Relaxed structures: Pm-3m NdCd(100) on Fm-3m Ni(100)

2 cells of NdCd(100) on 5 of Ni(100), with [01-1] along [01-3]; the film is strained by +1.5% and +1.5% in the plane and −3.0% along its normal. The learned potential PET-MAD placed the film on the substrate, for up to three pairs of terminations. DFT then relaxed up to 6 Å on each side of the interface, with the rest of the substrate held and the rest of the film rigid, and the same atoms of each slab alone.

The interface (8 Cd, 8 Nd and 35 Ni atoms), relaxed in r2SCAN+rVV10:
51
Lattice="2.4529 4.9059 0 -4.9059 2.4529 0 0 0 40.32" pbc="T T F"
Ni 0 0 7.062
Ni -2.453 2.453 7.062
Ni 0 2.453 7.062
Ni -2.453 4.906 7.062
Ni 0 4.906 7.062
Ni -1.226 1.226 8.797
Ni -3.679 3.679 8.797
Ni -1.226 3.679 8.797
Ni 1.227 3.679 8.797
Ni -1.226 6.132 8.797
Ni 0 0 10.531
Ni -2.453 2.453 10.531
Ni 0 2.453 10.531
Ni -2.453 4.906 10.531
Ni 0 4.906 10.531
Ni -1.226 1.226 12.266
Ni -3.679 3.679 12.266
Ni -1.226 3.679 12.266
Ni 1.227 3.679 12.266
Ni -1.226 6.132 12.266
Ni -4.902 2.452 14.002
Ni -2.453 2.453 14
Ni -0.004 2.454 14.002
Ni -2.454 4.902 14.002
Ni 0.001 4.91 14.002
Ni -1.22 1.256 15.747
Ni -3.684 3.65 15.75
Ni -1.257 3.685 15.748
Ni 1.227 3.677 15.695
Ni -1.198 6.128 15.748
Ni -0.006 2.515 17.414
Ni -2.515 4.9 17.42
Ni 0.061 4.912 17.407
Ni -2.448 7.298 17.413
Ni -2.452 2.452 17.605
Nd 0.04 1.222 19.673
Nd -1.196 4.899 19.673
Cd -2.416 2.443 21.693
Cd 1.259 3.676 21.74
Nd 0.036 1.22 23.521
Nd -1.193 4.9 23.521
Cd -2.418 2.447 25.398
Cd 1.261 3.674 25.398
Nd 0.035 1.22 27.251
Nd -1.192 4.9 27.251
Cd -2.414 2.448 29.227
Cd 1.265 3.675 29.227
Nd 0.036 1.212 31.215
Nd -1.19 4.892 31.215
Cd -2.414 2.439 33.069
Cd 1.266 3.666 33.069

The strained slab of Pm-3m NdCd(100) alone (8 Cd and 8 Nd atoms), relaxed in r2SCAN+rVV10:
16
Lattice="2.4529 4.9059 0 -4.9059 2.4529 0 0 0 26.88" pbc="T T F"
Nd 0.035 1.224 7.092
Nd -1.192 4.903 7.092
Cd -2.418 2.45 8.76
Cd 1.261 3.677 8.76
Nd 0.035 1.224 10.663
Nd -1.192 4.903 10.663
Cd -2.418 2.451 12.498
Cd 1.261 3.677 12.498
Nd 0.035 1.224 14.351
Nd -1.192 4.904 14.351
Cd -2.414 2.452 16.327
Cd 1.265 3.678 16.327
Nd 0.036 1.216 18.314
Nd -1.19 4.895 18.314
Cd -2.413 2.443 20.169
Cd 1.266 3.669 20.169

The interface (8 Cd, 8 Nd and 35 Ni atoms), relaxed in r2SCAN+rVV10:
51
Lattice="2.4529 4.9059 0 -4.9059 2.4529 0 0 0 38.4" pbc="T T F"
Ni 0 0 6.646
Ni -2.453 2.453 6.646
Ni 0 2.453 6.646
Ni -2.453 4.906 6.646
Ni 0 4.906 6.646
Ni -1.226 1.226 8.38
Ni -3.679 3.679 8.38
Ni -1.226 3.679 8.38
Ni 1.227 3.679 8.38
Ni -1.226 6.132 8.38
Ni 0 0 10.115
Ni -2.453 2.453 10.115
Ni 0 2.453 10.115
Ni -2.453 4.906 10.115
Ni 0 4.906 10.115
Ni -1.226 1.226 11.849
Ni -3.679 3.679 11.849
Ni -1.226 3.679 11.849
Ni 1.227 3.679 11.849
Ni -1.226 6.132 11.849
Ni 0.001 0.002 13.585
Ni 0 2.45 13.585
Ni -2.453 2.452 13.574
Ni -2.456 4.906 13.586
Ni 0.003 4.905 13.586
Ni -1.221 1.223 15.333
Ni -3.684 3.681 15.333
Ni -1.242 3.658 15.301
Ni 1.227 3.679 15.323
Ni -1.211 6.152 15.301
Ni -2.452 2.451 17.047
Ni -0.058 4.842 16.974
Ni -2.395 4.968 16.976
Ni -0.014 2.475 17.055
Ni -2.439 7.335 17.055
Cd -1.472 0.951 18.942
Cd -3.434 3.947 18.942
Nd -0.579 3.421 20.213
Nd -1.873 6.382 20.213
Cd -3.287 4.114 22.065
Cd 0.835 5.687 22.064
Nd -0.613 3.061 24.024
Nd -1.84 6.741 24.024
Cd -3.066 4.288 25.877
Cd 0.613 5.514 25.877
Nd -0.615 3.059 27.833
Nd -1.842 6.738 27.833
Cd -3.065 4.282 29.872
Cd 0.614 5.509 29.872
Nd -0.614 3.052 31.639
Nd -1.84 6.732 31.639

The strained slab of Pm-3m NdCd(100) alone (8 Cd and 8 Nd atoms), relaxed in r2SCAN+rVV10:
16
Lattice="2.4529 4.9059 0 -4.9059 2.4529 0 0 0 26.88" pbc="T T F"
Cd -3.087 4.267 6.938
Cd 0.628 5.517 6.938
Nd -0.617 3.06 8.723
Nd -1.843 6.724 8.723
Cd -3.08 4.273 10.675
Cd 0.619 5.512 10.675
Nd -0.617 3.053 12.545
Nd -1.844 6.733 12.545
Cd -3.07 4.28 14.398
Cd 0.609 5.506 14.398
Nd -0.619 3.051 16.354
Nd -1.846 6.73 16.354
Cd -3.069 4.274 18.393
Cd 0.61 5.501 18.393
Nd -0.618 3.044 20.16
Nd -1.844 6.724 20.16
